Relaxed point defects in ZnGaPS (R3m)

Each is one defect in a periodic cell, named by the atoms that it adds and removes. Nearby atoms may have rearranged, and its site needn't be the most stable one. Unless it was free, the lattice is the bulk crystal's, which may come from another functional.

Cu in place of one Zn atom (CuGa12P12S12Zn11, atomic moments summing to 0.7 μB), relaxed in r2SCAN:
48
Lattice="-7.6676 2.2134 -6.2791 -1.9169 -7.747 -6.2791 -9.5845 1.1067 6.2791" pbc="T T T"
P -9.577 -5.527 -10.284
Ga -9.59 -3.328 -9.489
S -3.815 -6.657 -7.083
S -13.41 -3.322 -7.109
S -9.587 -3.342 -7.125
S -5.76 -3.327 -7.107
S -7.677 0.028 -7.085
Zn -15.337 -4.421 -6.266
Zn -11.502 -4.439 -6.262
Zn -7.681 -4.433 -6.26
Zn -3.842 -4.45 -6.286
Zn -13.416 -1.108 -6.273
Zn -9.574 -1.117 -6.291
Zn -5.782 -1.104 -6.288
P -15.328 -4.43 -3.919
P -11.501 -4.438 -3.913
P -7.683 -4.433 -3.907
P -3.842 -4.424 -3.941
P -17.255 -1.101 -3.928
P -13.423 -1.111 -3.931
P -9.59 -1.12 -3.942
P -5.753 -1.115 -3.943
P -11.515 2.217 -3.941
Ga -13.422 -5.543 -3.152
Ga -5.753 -5.533 -3.181
Ga -15.347 -2.216 -3.176
Ga -11.508 -2.219 -3.185
Ga -7.67 -2.211 -3.181
Ga -3.837 -2.216 -3.189
Ga -13.423 1.1 -3.181
Ga -9.585 1.106 -3.243
Ga -5.762 1.107 -3.213
Ga -9.598 -5.547 -3.129
S -9.571 1.115 -0.867
S -9.599 -5.547 -0.773
S -11.498 -2.207 -0.834
S -7.664 -2.211 -0.83
S -3.827 -2.21 -0.836
S -13.417 1.108 -0.83
S -5.77 1.115 -0.848
Zn -9.591 -3.332 0.004
Zn -11.497 0.005 -0.001
Zn -7.679 -0.002 0.011
Zn -3.84 0.016 -0.012
P -11.495 -0.001 2.351
P -7.673 0.001 2.361
Ga -9.589 -1.111 3.126
Cu -9.59 1.108 6.257

Cu in place of one Zn atom (CuGa23P23S23Zn22, charge -1), relaxed in r2SCAN:
92
Lattice="0 2.2134 12.5581 11.5014 -2.2134 6.2791 9.5845 9.9605 0" pbc="T T T"
P 3.83 -0.001 2.338
P 5.748 3.325 2.338
P 7.673 6.645 2.336
P 9.587 9.959 2.258
Ga 3.826 2.21 3.08
Ga 7.659 2.21 3.084
Ga 5.755 5.541 3.08
Ga 9.583 5.532 3.079
Ga 11.463 8.874 3.07
S 9.611 -1.121 5.446
S 3.828 2.213 5.435
S 7.663 2.215 5.435
S 11.502 2.209 5.438
S 5.747 5.535 5.432
S 9.585 5.532 5.436
S 13.417 5.535 5.437
S 7.668 8.856 5.439
S 11.502 8.853 5.438
S 15.333 8.851 5.434
Zn 1.906 1.103 6.289
Zn 5.744 1.102 6.282
Zn 9.58 1.065 6.271
Zn 13.417 1.056 6.263
Zn 3.832 4.425 6.282
Zn 7.663 4.426 6.28
Zn 11.502 4.416 6.28
Zn 15.336 4.428 6.279
Cu 21.08 7.743 6.281
Zn 9.584 7.75 6.279
Zn 13.415 7.75 6.285
Zn 17.288 7.768 6.269
P 1.911 1.108 8.628
P 5.747 1.104 8.622
P 9.588 1.1 8.62
P 13.414 1.104 8.613
P 3.838 4.428 8.618
P 7.67 4.428 8.619
P 11.498 4.426 8.62
P 15.333 4.428 8.621
P 9.584 7.743 8.618
P 13.42 7.745 8.625
P 17.258 7.745 8.619
Ga 19.207 6.66 9.35
Ga 7.667 -0.005 9.363
Ga 11.5 -0.047 9.35
Ga 1.921 3.319 9.406
Ga 5.75 3.318 9.364
Ga 9.58 3.307 9.363
Ga 13.413 3.309 9.359
Ga 7.664 6.639 9.366
Ga 11.495 6.638 9.369
Ga 15.341 6.641 9.366
Ga 9.582 9.952 9.409
Ga 13.406 9.961 9.372
S 7.675 -0.001 11.717
S 11.499 0.003 11.717
S 1.892 3.299 11.719
S 5.755 3.318 11.711
S 9.588 3.322 11.714
S 13.414 3.314 11.712
S 7.667 6.641 11.714
S 11.505 6.641 11.717
S 15.338 6.64 11.72
S 9.585 9.99 11.722
S 13.42 9.963 11.718
Zn 3.8 2.237 12.55
Zn 7.699 8.878 12.548
Zn 7.67 2.215 12.561
Zn 11.495 2.204 12.578
Zn 5.751 5.531 12.553
Zn 9.584 5.539 12.56
Zn 13.417 5.528 12.557
Zn 17.259 5.536 12.562
Zn 11.466 8.882 12.55
Zn 15.335 8.859 12.559
Zn 19.174 8.851 12.58
P 7.665 2.212 14.898
P 11.503 2.206 14.912
P 9.585 5.529 14.901
P 13.42 5.534 14.898
P 17.25 5.536 14.899
P 15.338 8.849 14.901
P 11.5 8.859 14.897
P 19.175 8.859 14.914
Ga 5.74 1.107 15.642
Ga 11.5 4.416 15.649
Ga 15.334 4.424 15.649
Ga 13.408 7.75 15.642
Ga 9.578 1.109 15.693
Ga 17.26 7.749 15.654
S 15.334 4.428 17.996
S 17.249 7.751 18
